Relaxed point defects in PtGe64 (R-3m)

Each is one defect in a periodic cell, named by the atoms that it adds and removes. Nearby atoms may have rearranged, and its site needn't be the most stable one. Unless it was free, the lattice is the bulk crystal's, which may come from another functional.

P in place of one Pt atom (Ge64P), relaxed in r2SCAN:
65
Lattice="-8.0598 -4.6533 -6.5814 -8.0598 4.6533 6.5814 0 9.3066 -6.5814" pbc="T T T"
Ge -8.047 2.318 -10.33
Ge -10.077 5.817 -10.308
Ge -5.953 5.961 -9.967
Ge -8.028 4.668 -9.529
Ge -14.19 7.87 -7.206
Ge -8.25 -2.392 -7.14
Ge -10.046 1.136 -6.992
Ge -6.028 1.134 -7.002
Ge -12.101 4.649 -7.005
Ge -8.081 4.633 -7.045
Ge -4.048 4.623 -6.957
Ge -10.089 8.135 -7.005
Ge -2.047 8.106 -6.993
Ge -6.072 8.181 -6.874
Ge -8.01 -0.081 -6.165
Ge -10.084 3.476 -6.187
Ge -6.083 3.465 -6.187
Ge -12.112 6.99 -6.187
Ge -8.086 6.95 -6.18
Ge -4.057 6.959 -6.155
Ge -12.08 -0.013 -3.735
Ge -8.048 -0.023 -3.686
Ge -4.028 0.016 -3.697
Ge -14.101 3.493 -3.731
Ge -10.09 3.488 -3.721
Ge -6.063 3.481 -3.723
Ge -2.032 3.501 -3.709
Ge -12.119 6.993 -3.715
Ge -8.076 6.954 -3.723
Ge -4.026 6.963 -3.693
Ge -6.046 10.432 -3.718
Ge -10.057 10.469 -3.696
Ge -10.078 -1.173 -2.888
Ge -12.104 2.309 -2.909
Ge -8.078 2.317 -2.903
Ge -4.047 2.338 -2.884
Ge -14.115 5.809 -2.887
Ge -10.1 5.819 -2.899
Ge -6.054 5.805 -2.894
Ge -1.997 5.825 -2.877
Ge -8.06 9.271 -2.892
Ge -4.02 9.296 -2.889
Ge -12.034 9.295 -2.824
Ge -6.029 -1.038 -2.698
Ge -8.085 2.318 -0.435
Ge -4.138 2.334 -0.421
Ge -11.972 2.394 -0.45
Ge -10.069 5.828 -0.433
Ge -6.043 5.8 -0.429
Ge -8.11 9.175 -0.431
P -15.342 0.284 0.33
Ge -10.055 1.141 0.42
Ge -2.177 1.148 0.394
Ge -6.108 1.179 0.441
Ge -8.068 4.646 0.374
Ge -12.042 4.69 0.403
Ge -4.027 4.654 0.383
Ge -10.113 8.101 0.423
Ge -6.048 8.117 0.387
Ge -8.131 11.458 0.364
Ge -13.909 1.923 0.876
Ge -8.081 4.629 2.833
Ge -6.048 3.449 3.563
Ge -8.067 6.971 3.591
Ge -10.087 3.487 3.705

P in place of one Ge atom (Ge63PPt), relaxed in r2SCAN:
65
Lattice="-8.0598 -4.6533 -6.5814 -8.0598 4.6533 6.5814 0 9.3066 -6.5814" pbc="T T T"
Ge -10.077 5.823 -10.267
Ge -6.024 5.834 -10.251
Ge -8.103 2.286 -10.215
Ge -8.057 4.647 -9.491
P -13.732 8.383 -7.147
Ge -8.082 -2.278 -7.026
Ge -10.08 1.164 -6.964
Ge -6.047 1.166 -6.985
Ge -12.102 4.638 -6.995
Ge -8.057 4.661 -7.019
Ge -4.036 4.652 -6.98
Ge -10.102 8.144 -6.99
Ge -2.166 8.099 -7.013
Ge -6.096 8.162 -6.968
Pt -15.841 9.031 -6.625
Ge -10.065 3.506 -6.176
Ge -6.057 3.493 -6.174
Ge -12.104 6.963 -6.156
Ge -8.095 6.976 -6.177
Ge -8.056 0.024 -6.118
Ge -4.139 6.959 -6.109
Ge -12.037 0.015 -3.746
Ge -8.048 0.006 -3.661
Ge -4.029 0.001 -3.719
Ge -14.105 3.496 -3.713
Ge -10.061 3.513 -3.716
Ge -6.052 3.494 -3.707
Ge -2.02 3.496 -3.715
Ge -12.126 7 -3.68
Ge -8.069 6.981 -3.715
Ge -4.045 6.97 -3.654
Ge -10.081 10.474 -3.715
Ge -6.027 10.47 -3.688
Ge -10.066 -1.161 -2.868
Ge -6.033 -1.148 -2.851
Ge -12.075 2.341 -2.93
Ge -8.06 2.341 -2.867
Ge -4.032 2.325 -2.91
Ge -14.121 5.806 -2.865
Ge -10.087 5.833 -2.883
Ge -6.069 5.811 -2.865
Ge -12.082 9.322 -2.859
Ge -8.06 9.313 -2.917
Ge -4.025 9.303 -2.87
Ge -2.045 5.791 -2.827
Ge -11.994 2.413 -0.477
Ge -8.032 9.239 -0.464
Ge -8.054 2.34 -0.399
Ge -4.038 2.323 -0.45
Ge -10.061 5.84 -0.407
Ge -6.052 5.79 -0.401
Ge -10.064 1.163 0.404
Ge -6.044 1.182 0.423
Ge -2.035 1.171 0.439
Ge -13.973 1.337 0.449
Ge -4.021 4.641 0.391
Ge -12.075 4.7 0.403
Ge -6.031 8.112 0.41
Ge -10.07 8.158 0.405
Ge -8.064 4.652 0.452
Ge -8.351 11.425 0.529
Ge -8.046 4.653 2.938
Ge -10.09 3.482 3.693
Ge -5.96 3.511 3.67
Ge -8.065 7.002 3.683

Bi in place of one Pt atom (BiGe64), relaxed in r2SCAN:
65
Lattice="-8.0598 -4.6533 -6.5814 -8.0598 4.6533 6.5814 0 9.3066 -6.5814" pbc="T T T"
Ge -8.06 2.257 -10.253
Ge -10.135 5.852 -10.253
Ge -5.984 5.852 -10.253
Ge -8.06 4.653 -9.599
Ge -8.06 -1.995 -7.059
Ge -8.06 4.653 -7.099
Ge -13.818 7.978 -7.059
Ge -2.302 7.978 -7.059
Ge -10.102 1.199 -6.987
Ge -6.017 1.199 -6.987
Ge -12.072 4.611 -6.987
Ge -4.047 4.611 -6.987
Ge -10.03 8.149 -6.987
Ge -6.09 8.149 -6.987
Ge -10.046 3.507 -6.193
Ge -6.074 3.507 -6.193
Ge -8.06 6.946 -6.193
Ge -8.06 0.2 -6.082
Ge -11.917 6.88 -6.082
Ge -4.203 6.88 -6.082
Ge -12.072 0.002 -3.727
Ge -4.048 0.002 -3.727
Ge -14.094 3.504 -3.727
Ge -10.053 3.502 -3.731
Ge -6.066 3.502 -3.731
Ge -2.025 3.504 -3.727
Ge -8.06 6.955 -3.731
Ge -10.082 10.454 -3.727
Ge -6.037 10.454 -3.727
Ge -8.06 0.022 -3.635
Ge -12.071 6.969 -3.635
Ge -4.049 6.969 -3.635
Ge -10.082 -1.147 -2.855
Ge -6.037 -1.147 -2.855
Ge -12.071 2.338 -2.947
Ge -4.049 2.338 -2.947
Ge -8.06 2.352 -2.851
Ge -14.094 5.802 -2.855
Ge -10.053 5.804 -2.851
Ge -6.066 5.804 -2.851
Ge -2.025 5.802 -2.855
Ge -12.072 9.305 -2.855
Ge -8.06 9.285 -2.947
Ge -4.048 9.305 -2.855
Ge -11.917 2.427 -0.5
Ge -4.203 2.427 -0.5
Ge -8.06 9.107 -0.5
Ge -8.06 2.36 -0.388
Ge -10.046 5.8 -0.388
Ge -6.074 5.8 -0.388
Bi 0 0 0
Ge -10.03 1.157 0.406
Ge -6.09 1.157 0.406
Ge -12.072 4.695 0.406
Ge -4.047 4.695 0.406
Ge -10.102 8.107 0.406
Ge -6.017 8.107 0.406
Ge -13.818 1.329 0.477
Ge -2.302 1.329 0.477
Ge -8.06 4.653 0.518
Ge -8.06 11.302 0.477
Ge -8.06 4.653 3.018
Ge -10.135 3.455 3.672
Ge -5.984 3.455 3.672
Ge -8.06 7.05 3.672

Bi in place of one Ge atom (BiGe63Pt), relaxed in r2SCAN:
65
Lattice="-8.0598 -4.6533 -6.5814 -8.0598 4.6533 6.5814 0 9.3066 -6.5814" pbc="T T T"
Pt -8.058 4.654 -12.844
Ge -8.056 2.198 -10.315
Ge -10.183 5.884 -10.315
Ge -5.929 5.884 -10.315
Ge -8.056 4.655 -10.194
Bi -8.056 4.656 -7.286
Ge -8.057 -2.22 -6.998
Ge -10.089 1.134 -6.957
Ge -6.023 1.133 -6.957
Ge -12.122 4.656 -6.957
Ge -3.99 4.656 -6.957
Ge -14.01 8.092 -6.998
Ge -2.104 8.092 -6.998
Ge -10.09 8.177 -6.957
Ge -6.023 8.177 -6.957
Ge -8.056 0.042 -6.094
Ge -10.175 3.432 -6.121
Ge -5.937 3.431 -6.121
Ge -12.051 6.962 -6.095
Ge -4.062 6.961 -6.094
Ge -8.057 7.104 -6.122
Ge -12.088 -0.01 -3.708
Ge -4.024 -0.01 -3.709
Ge -14.112 3.496 -3.708
Ge -10.061 3.498 -3.682
Ge -6.051 3.498 -3.682
Ge -2 3.497 -3.709
Ge -8.056 6.971 -3.682
Ge -10.08 10.48 -3.708
Ge -6.031 10.48 -3.708
Ge -8.056 0.003 -3.64
Ge -12.085 6.982 -3.64
Ge -4.026 6.982 -3.64
Ge -12.083 2.33 -2.945
Ge -4.028 2.33 -2.945
Ge -8.056 9.306 -2.945
Ge -10.083 -1.141 -2.833
Ge -6.029 -1.141 -2.833
Ge -8.056 2.333 -2.846
Ge -14.089 5.798 -2.833
Ge -10.067 5.817 -2.846
Ge -6.044 5.817 -2.846
Ge -2.022 5.798 -2.833
Ge -12.062 9.309 -2.833
Ge -4.049 9.309 -2.833
Ge -12.003 2.377 -0.508
Ge -4.108 2.378 -0.508
Ge -8.055 9.213 -0.508
Ge -8.056 2.339 -0.379
Ge -10.062 5.814 -0.379
Ge -6.05 5.813 -0.379
Ge -10.073 1.186 0.413
Ge -6.039 1.186 0.413
Ge -13.941 1.258 0.399
Ge -2.171 1.259 0.399
Ge -12.069 4.644 0.413
Ge -4.042 4.645 0.413
Ge -10.053 8.138 0.413
Ge -6.058 8.137 0.413
Ge -8.055 11.45 0.399
Ge -8.056 4.656 0.462
Ge -8.056 4.656 2.936
Ge -10.086 3.483 3.714
Ge -6.025 3.483 3.715
Ge -8.056 7 3.715

Au in place of one Pt atom (AuGe64), relaxed in r2SCAN:
65
Lattice="-8.0598 -4.6533 -6.5814 -8.0598 4.6533 6.5814 0 9.3066 -6.5814" pbc="T T T"
Ge -8.056 2.298 -10.275
Ge -10.098 5.835 -10.275
Ge -6.014 5.834 -10.276
Ge -8.056 4.656 -9.524
Ge -8.056 -2.137 -7.005
Ge -10.079 1.178 -6.982
Ge -6.033 1.178 -6.982
Ge -12.08 4.642 -6.982
Ge -4.032 4.642 -6.983
Ge -8.056 4.656 -7.047
Ge -13.938 8.052 -7.005
Ge -10.056 8.147 -6.982
Ge -6.056 8.147 -6.983
Ge -2.174 8.051 -7.006
Ge -10.057 3.5 -6.189
Ge -6.055 3.5 -6.188
Ge -8.056 6.966 -6.189
Ge -8.056 0.112 -6.083
Ge -11.99 6.927 -6.083
Ge -4.122 6.927 -6.083
Ge -12.079 -0.006 -3.719
Ge -4.033 -0.005 -3.719
Ge -14.104 3.502 -3.719
Ge -10.055 3.501 -3.723
Ge -6.057 3.502 -3.723
Ge -2.008 3.502 -3.719
Ge -8.056 6.963 -3.724
Ge -10.081 10.47 -3.719
Ge -6.031 10.47 -3.719
Ge -8.056 0.013 -3.633
Ge -12.076 6.976 -3.633
Ge -4.036 6.976 -3.633
Ge -10.081 -1.158 -2.86
Ge -6.031 -1.159 -2.86
Ge -12.077 2.334 -2.946
Ge -8.056 2.348 -2.855
Ge -4.035 2.334 -2.946
Ge -14.104 5.809 -2.859
Ge -10.054 5.809 -2.855
Ge -6.058 5.809 -2.855
Ge -2.008 5.809 -2.86
Ge -12.078 9.316 -2.86
Ge -8.056 9.298 -2.947
Ge -4.033 9.316 -2.86
Ge -11.991 2.384 -0.496
Ge -4.121 2.384 -0.497
Ge -8.056 9.199 -0.497
Ge -8.056 2.346 -0.39
Ge -10.056 5.811 -0.39
Ge -6.055 5.811 -0.39
Au -16.117 0.001 -0.001
Ge -10.056 1.165 0.403
Ge -6.055 1.165 0.403
Ge -13.939 1.259 0.428
Ge -2.173 1.26 0.429
Ge -12.079 4.669 0.403
Ge -4.033 4.669 0.403
Ge -10.079 8.133 0.403
Ge -6.033 8.133 0.403
Ge -8.055 11.448 0.428
Ge -8.056 4.656 0.47
Ge -8.056 4.656 2.946
Ge -10.098 3.476 3.697
Ge -6.014 3.476 3.698
Ge -8.056 7.014 3.698

Au in place of one Ge atom (AuGe63Pt), relaxed in r2SCAN:
65
Lattice="-8.0598 -4.6533 -6.5814 -8.0598 4.6533 6.5814 0 9.3066 -6.5814" pbc="T T T"
Ge -8.07 2.311 -10.252
Ge -6.033 5.839 -10.252
Ge -10.105 5.839 -10.229
Ge -8.063 4.659 -9.483
Ge -7.994 -2.136 -7.06
Ge -2.144 7.998 -7.06
Ge -10.088 1.171 -6.978
Ge -6.035 1.16 -6.998
Ge -12.042 4.635 -6.973
Ge -8.043 4.648 -7.01
Ge -4.018 4.653 -6.998
Au -13.95 8.058 -6.954
Ge -10.031 8.118 -6.973
Ge -6.054 8.157 -6.978
Ge -10.042 3.478 -6.165
Ge -6.03 3.486 -6.183
Ge -11.992 6.929 -6.154
Ge -8.029 6.963 -6.165
Ge -8.074 0.092 -6.101
Ge -4.113 6.953 -6.1
Ge -12.098 -0.018 -3.72
Ge -4.035 -0.016 -3.731
Ge -14.085 3.507 -3.738
Ge -10.062 3.491 -3.699
Ge -6.04 3.492 -3.715
Ge -2 3.508 -3.731
Ge -12.066 6.971 -3.698
Ge -8.051 6.975 -3.699
Ge -10.076 10.452 -3.738
Ge -6.029 10.492 -3.72
Ge -8.059 0 -3.647
Ge -4.025 6.986 -3.647
Ge -6.032 -1.154 -2.85
Ge -12.088 2.313 -2.917
Ge -8.05 2.337 -2.861
Ge -4.012 2.32 -2.939
Ge -14.093 5.819 -2.885
Ge -10.059 5.812 -2.858
Ge -6.045 5.81 -2.861
Ge -2.014 5.807 -2.85
Ge -12.081 9.302 -2.885
Ge -8.043 9.318 -2.917
Ge -10.087 -1.149 -2.846
Ge -4.044 9.317 -2.846
Ge -12.065 2.285 -0.455
Ge -4.08 2.36 -0.48
Ge -8.008 9.313 -0.456
Ge -8.058 2.343 -0.397
Ge -10.063 5.815 -0.401
Ge -6.054 5.814 -0.397
Pt -0.144 0.087 -0.09
Ge -10.056 1.134 0.391
Ge -6.048 1.166 0.401
Ge -12.092 4.629 0.389
Ge -4.03 4.661 0.401
Ge -6.006 8.148 0.391
Ge -10.051 8.164 0.389
Ge -14.092 1.237 0.472
Ge -2.152 1.247 0.493
Ge -8.063 4.66 0.451
Ge -8.115 11.592 0.471
Ge -8.036 4.644 2.928
Ge -10.089 3.459 3.659
Ge -6.015 3.477 3.73
Ge -8.036 7.014 3.658

Al in place of one Pt atom (AlGe64), relaxed in r2SCAN:
65
Lattice="-8.0598 -4.6533 -6.5814 -8.0598 4.6533 6.5814 0 9.3066 -6.5814" pbc="T T T"
Al -8.056 4.655 -11.945
Ge -8.056 2.285 -10.27
Ge -10.109 5.841 -10.27
Ge -6.003 5.841 -10.27
Ge -8.056 4.656 -9.365
Ge -8.056 -2.281 -7.041
Ge -10.076 1.169 -7.006
Ge -6.035 1.169 -7.006
Ge -12.086 4.649 -7.006
Ge -4.026 4.649 -7.006
Ge -14.063 8.124 -7.041
Ge -10.065 8.149 -7.006
Ge -6.047 8.149 -7.006
Ge -2.049 8.124 -7.041
Ge -8.056 4.655 -6.898
Ge -8.056 0.029 -6.182
Ge -10.085 3.484 -6.169
Ge -6.027 3.484 -6.169
Ge -12.063 6.969 -6.182
Ge -8.056 6.998 -6.169
Ge -4.049 6.969 -6.182
Ge -12.086 0.009 -3.724
Ge -8.056 0.009 -3.718
Ge -4.026 0.009 -3.724
Ge -14.095 3.489 -3.724
Ge -10.066 3.495 -3.716
Ge -6.045 3.495 -3.716
Ge -2.017 3.489 -3.724
Ge -12.08 6.979 -3.717
Ge -8.056 6.977 -3.716
Ge -4.032 6.979 -3.718
Ge -10.065 10.469 -3.724
Ge -6.047 10.469 -3.724
Ge -10.074 -1.136 -2.886
Ge -6.038 -1.136 -2.886
Ge -12.075 2.335 -2.918
Ge -8.056 2.33 -2.897
Ge -4.037 2.335 -2.918
Ge -14.08 5.804 -2.886
Ge -10.07 5.818 -2.897
Ge -6.042 5.818 -2.896
Ge -2.032 5.804 -2.886
Ge -12.062 9.299 -2.886
Ge -8.056 9.296 -2.918
Ge -4.049 9.299 -2.886
Ge -11.995 2.381 -0.466
Ge -4.117 2.381 -0.466
Ge -8.056 9.204 -0.466
Ge -8.056 2.334 -0.433
Ge -10.066 5.816 -0.433
Ge -6.045 5.816 -0.432
Ge -14.009 1.219 0.356
Ge -10.046 1.164 0.395
Ge -6.066 1.164 0.395
Ge -2.103 1.218 0.356
Ge -12.075 4.678 0.395
Ge -8.056 4.655 0.392
Ge -4.037 4.678 0.395
Ge -10.085 8.125 0.395
Ge -6.027 8.125 0.395
Ge -8.056 11.53 0.357
Ge -8.056 4.655 2.855
Ge -10.074 3.49 3.657
Ge -6.038 3.49 3.657
Ge -8.056 6.985 3.657

Al in place of one Ge atom (AlGe63Pt), relaxed in r2SCAN:
65
Lattice="-8.0598 -4.6533 -6.5814 -8.0598 4.6533 6.5814 0 9.3066 -6.5814" pbc="T T T"
Ge -8.075 2.29 -10.255
Ge -10.097 5.83 -10.26
Ge -6.02 5.848 -10.255
Ge -8.057 4.652 -9.508
Ge -8.024 -2.188 -7.029
Ge -10.09 1.174 -6.976
Ge -6.044 1.155 -6.983
Ge -8.054 4.65 -7.032
Ge -12.071 4.672 -6.969
Ge -4.022 4.657 -6.983
Ge -2.118 8.043 -7.029
Al -14.016 8.092 -7.028
Ge -10.082 8.118 -6.969
Ge -6.062 8.151 -6.976
Pt -16.09 9.29 -6.581
Ge -10.064 3.499 -6.182
Ge -6.047 3.491 -6.184
Ge -8.062 6.966 -6.182
Ge -8.081 0.067 -6.101
Ge -12.079 6.974 -6.101
Ge -4.099 6.965 -6.101
Ge -12.097 -0.023 -3.742
Ge -4.034 -0.016 -3.727
Ge -14.104 3.5 -3.729
Ge -10.067 3.495 -3.716
Ge -6.05 3.493 -3.719
Ge -2.003 3.502 -3.727
Ge -12.075 6.971 -3.658
Ge -8.06 6.971 -3.716
Ge -10.084 10.464 -3.729
Ge -6.029 10.488 -3.742
Ge -8.066 -0.005 -3.645
Ge -4.029 6.987 -3.645
Ge -10.097 -1.159 -2.85
Ge -12.091 2.313 -2.94
Ge -8.061 2.337 -2.866
Ge -4.022 2.322 -2.941
Ge -14.103 5.808 -2.862
Ge -10.065 5.811 -2.856
Ge -6.054 5.812 -2.866
Ge -12.081 9.309 -2.862
Ge -8.048 9.315 -2.94
Ge -4.045 9.323 -2.85
Ge -6.035 -1.153 -2.843
Ge -2.019 5.803 -2.843
Ge -12.039 2.33 -0.482
Ge -4.063 2.346 -0.485
Ge -8.038 9.261 -0.482
Ge -8.058 2.34 -0.402
Ge -10.066 5.812 -0.401
Ge -6.056 5.809 -0.402
Ge -10.063 1.145 0.393
Ge -6.045 1.162 0.392
Ge -12.089 4.644 0.394
Ge -8.069 4.659 0.445
Ge -4.029 4.654 0.392
Ge -10.066 8.147 0.394
Ge -6.023 8.142 0.393
Ge -2.111 1.219 0.454
Ge -14.023 1.291 0.473
Ge -8.129 11.499 0.473
Ge -8.043 4.643 2.909
Ge -10.088 3.474 3.679
Ge -6.022 3.477 3.692
Ge -8.052 6.999 3.679

In in place of one Pt atom (Ge64In), relaxed in r2SCAN:
65
Lattice="-8.0598 -4.6533 -6.5814 -8.0598 4.6533 6.5814 0 9.3066 -6.5814" pbc="T T T"
In -8.056 4.656 -11.945
Ge -8.056 2.258 -10.251
Ge -10.132 5.854 -10.251
Ge -5.979 5.854 -10.251
Ge -8.056 4.656 -9.268
Ge -8.056 -2.254 -7.06
Ge -14.04 8.11 -7.06
Ge -2.072 8.11 -7.06
Ge -10.078 1.17 -7.005
Ge -6.034 1.17 -7.005
Ge -12.086 4.647 -7.005
Ge -4.026 4.647 -7.005
Ge -10.064 8.15 -7.005
Ge -6.048 8.15 -7.005
Ge -8.056 4.655 -6.835
Ge -8.056 0.039 -6.182
Ge -10.092 3.48 -6.161
Ge -6.02 3.48 -6.161
Ge -12.054 6.964 -6.182
Ge -8.056 7.007 -6.161
Ge -4.058 6.964 -6.183
Ge -12.086 0.011 -3.726
Ge -8.056 0.008 -3.718
Ge -4.026 0.011 -3.726
Ge -14.094 3.488 -3.726
Ge -10.066 3.495 -3.716
Ge -6.045 3.495 -3.716
Ge -2.018 3.488 -3.726
Ge -12.081 6.979 -3.718
Ge -8.056 6.977 -3.716
Ge -4.031 6.979 -3.718
Ge -10.064 10.468 -3.726
Ge -6.048 10.468 -3.726
Ge -10.077 -1.128 -2.881
Ge -6.035 -1.128 -2.882
Ge -12.071 2.337 -2.929
Ge -8.056 2.329 -2.897
Ge -4.041 2.337 -2.929
Ge -14.075 5.797 -2.882
Ge -10.07 5.819 -2.897
Ge -6.042 5.818 -2.897
Ge -2.037 5.797 -2.882
Ge -12.054 9.297 -2.882
Ge -8.056 9.292 -2.929
Ge -4.058 9.297 -2.882
Ge -11.943 2.411 -0.487
Ge -4.169 2.411 -0.487
Ge -8.056 9.144 -0.487
Ge -8.056 2.334 -0.433
Ge -10.066 5.816 -0.433
Ge -6.046 5.816 -0.433
Ge -13.929 1.264 0.324
Ge -2.182 1.264 0.324
Ge -8.056 11.438 0.324
Ge -10.035 1.162 0.396
Ge -6.077 1.162 0.396
Ge -12.071 4.688 0.396
Ge -8.056 4.655 0.393
Ge -4.041 4.688 0.396
Ge -10.092 8.116 0.396
Ge -6.02 8.116 0.396
Ge -8.056 4.655 2.856
Ge -10.077 3.489 3.648
Ge -6.035 3.489 3.648
Ge -8.056 6.989 3.648

In in place of one Ge atom (Ge63InPt), relaxed in r2SCAN:
65
Lattice="-8.0598 -4.6533 -6.5814 -8.0598 4.6533 6.5814 0 9.3066 -6.5814" pbc="T T T"
Ge -8.08 2.297 -10.256
Ge -6.029 5.849 -10.256
Ge -10.11 5.837 -10.238
Ge -8.064 4.656 -9.504
Ge -8.023 -2.157 -7.039
Ge -10.083 1.171 -6.984
Ge -6.044 1.153 -6.983
Ge -12.05 4.632 -6.963
Ge -8.046 4.646 -7.028
Ge -4.021 4.657 -6.983
In -13.939 8.048 -7.036
Ge -2.144 8.026 -7.039
Ge -10.037 8.12 -6.963
Ge -6.055 8.147 -6.984
Ge -10.046 3.478 -6.177
Ge -6.04 3.487 -6.184
Ge -8.036 6.961 -6.177
Ge -8.085 0.077 -6.098
Ge -4.109 6.964 -6.098
Ge -11.937 6.892 -6.04
Ge -12.087 -0.012 -3.764
Ge -6.033 10.474 -3.764
Ge -4.039 -0.019 -3.734
Ge -14.1 3.502 -3.729
Ge -10.065 3.49 -3.71
Ge -6.049 3.492 -3.718
Ge -2.003 3.508 -3.734
Ge -8.055 6.971 -3.71
Ge -10.083 10.46 -3.729
Ge -8.068 -0.006 -3.642
Ge -12.056 6.96 -3.617
Ge -4.029 6.99 -3.642
Ge -4.018 2.32 -2.95
Ge -12.092 2.313 -2.933
Ge -8.058 2.334 -2.863
Ge -14.107 5.809 -2.865
Ge -6.051 5.812 -2.863
Ge -12.084 9.313 -2.865
Ge -8.049 9.316 -2.933
Ge -10.102 -1.155 -2.842
Ge -6.037 -1.157 -2.845
Ge -10.049 5.802 -2.837
Ge -2.016 5.807 -2.845
Ge -4.051 9.326 -2.842
Ge -12.047 2.316 -0.473
Ge -4.075 2.353 -0.496
Ge -8.029 9.275 -0.473
Ge -8.06 2.339 -0.4
Ge -10.063 5.81 -0.393
Ge -6.056 5.811 -0.4
Pt -0.091 0.052 0.012
Ge -10.062 1.143 0.398
Ge -6.047 1.152 0.377
Ge -12.087 4.637 0.387
Ge -8.072 4.66 0.44
Ge -4.022 4.661 0.377
Ge -10.059 8.149 0.387
Ge -6.021 8.143 0.398
Ge -2.152 1.243 0.486
Ge -14.071 1.346 0.479
Ge -8.201 11.513 0.479
Ge -8.066 4.657 2.894
Ge -6.035 3.484 3.578
Ge -10.096 3.467 3.673
Ge -8.051 7.01 3.673

Ga in place of one Pt atom (GaGe64), relaxed in r2SCAN:
65
Lattice="-8.0598 -4.6533 -6.5814 -8.0598 4.6533 6.5814 0 9.3066 -6.5814" pbc="T T T"
Ga -8.056 4.655 -11.946
Ge -8.056 2.274 -10.263
Ge -10.118 5.846 -10.263
Ge -5.994 5.846 -10.263
Ge -8.056 4.655 -9.358
Ge -8.056 -2.271 -7.049
Ge -10.077 1.169 -7.006
Ge -6.035 1.169 -7.006
Ge -12.086 4.649 -7.006
Ge -4.026 4.649 -7.006
Ge -14.054 8.119 -7.049
Ge -10.065 8.149 -7.006
Ge -6.047 8.149 -7.006
Ge -2.057 8.119 -7.048
Ge -8.056 4.655 -6.901
Ge -8.056 0.032 -6.182
Ge -10.085 3.484 -6.17
Ge -6.027 3.484 -6.17
Ge -12.06 6.967 -6.182
Ge -8.056 6.998 -6.17
Ge -4.051 6.968 -6.182
Ge -12.086 0.009 -3.724
Ge -8.056 0.008 -3.718
Ge -4.026 0.009 -3.724
Ge -14.095 3.489 -3.724
Ge -10.066 3.495 -3.716
Ge -6.045 3.495 -3.716
Ge -2.017 3.489 -3.725
Ge -12.081 6.979 -3.718
Ge -8.056 6.977 -3.716
Ge -4.031 6.979 -3.718
Ge -10.065 10.469 -3.724
Ge -6.047 10.469 -3.725
Ge -10.075 -1.134 -2.885
Ge -6.037 -1.134 -2.885
Ge -12.076 2.334 -2.918
Ge -8.056 2.33 -2.897
Ge -4.036 2.334 -2.918
Ge -14.079 5.802 -2.885
Ge -10.07 5.818 -2.897
Ge -6.042 5.818 -2.897
Ge -2.033 5.802 -2.885
Ge -12.06 9.298 -2.885
Ge -8.056 9.298 -2.918
Ge -4.052 9.298 -2.885
Ge -11.997 2.38 -0.465
Ge -4.115 2.38 -0.465
Ge -8.056 9.206 -0.465
Ge -8.056 2.334 -0.433
Ge -10.066 5.816 -0.433
Ge -6.045 5.816 -0.433
Ge -14.003 1.222 0.353
Ge -10.047 1.163 0.396
Ge -6.064 1.163 0.396
Ge -2.11 1.223 0.354
Ge -12.076 4.677 0.396
Ge -8.056 4.655 0.393
Ge -4.036 4.677 0.396
Ge -10.085 8.126 0.395
Ge -6.027 8.126 0.396
Ge -8.056 11.522 0.354
Ge -8.056 4.655 2.856
Ge -10.075 3.49 3.655
Ge -6.037 3.49 3.655
Ge -8.056 6.987 3.655

Ga in place of one Ge atom (GaGe63Pt), relaxed in r2SCAN:
65
Lattice="-8.0598 -4.6533 -6.5814 -8.0598 4.6533 6.5814 0 9.3066 -6.5814" pbc="T T T"
Ge -8.073 2.293 -10.265
Ge -10.098 5.83 -10.254
Ge -6.023 5.845 -10.265
Ge -8.056 4.651 -9.508
Ge -7.991 -2.175 -7.029
Ge -10.094 1.179 -6.978
Ge -6.045 1.156 -6.982
Ge -8.053 4.649 -7.032
Ge -12.078 4.674 -6.969
Ge -4.023 4.657 -6.982
Ge -2.112 8.008 -7.029
Ga -13.998 8.082 -7.043
Ge -10.087 8.123 -6.969
Ge -6.068 8.152 -6.978
Ge -10.066 3.504 -6.18
Ge -6.047 3.491 -6.183
Ge -8.068 6.965 -6.18
Ge -8.085 0.074 -6.098
Ge -12.089 6.98 -6.102
Ge -4.106 6.965 -6.098
Ge -12.098 -0.021 -3.736
Ge -4.036 -0.017 -3.726
Ge -14.101 3.501 -3.732
Ge -10.066 3.497 -3.715
Ge -6.048 3.492 -3.717
Ge -2.003 3.504 -3.726
Ge -12.084 6.977 -3.656
Ge -8.061 6.969 -3.715
Ge -10.083 10.462 -3.732
Ge -6.031 10.488 -3.736
Ge -8.069 -0.002 -3.643
Ge -4.033 6.989 -3.643
Ge -12.09 2.315 -2.936
Ge -8.059 2.339 -2.863
Ge -4.019 2.32 -2.939
Ge -14.108 5.808 -2.862
Ge -10.069 5.813 -2.858
Ge -6.055 5.81 -2.863
Ge -12.084 9.314 -2.862
Ge -8.05 9.313 -2.936
Ge -10.099 -1.159 -2.847
Ge -6.039 -1.156 -2.848
Ge -2.019 5.808 -2.848
Ge -4.046 9.325 -2.847
Ge -12.035 2.329 -0.479
Ge -4.048 2.337 -0.484
Ge -8.035 9.258 -0.479
Ge -8.051 2.341 -0.399
Ge -10.066 5.812 -0.4
Ge -6.053 5.802 -0.399
Ge -10.058 1.147 0.392
Ge -6.037 1.163 0.395
Ge -12.09 4.644 0.394
Ge -4.026 4.647 0.395
Ge -10.066 8.148 0.394
Ge -6.022 8.137 0.392
Ge -2.102 1.214 0.465
Ge -14.017 1.266 0.459
Ge -8.068 4.658 0.451
Ge -8.105 11.506 0.459
Ge -8.051 4.649 2.919
Ge -10.094 3.467 3.682
Ge -6.029 3.481 3.7
Ge -8.049 7.008 3.682
Pt -8.072 4.66 6.546
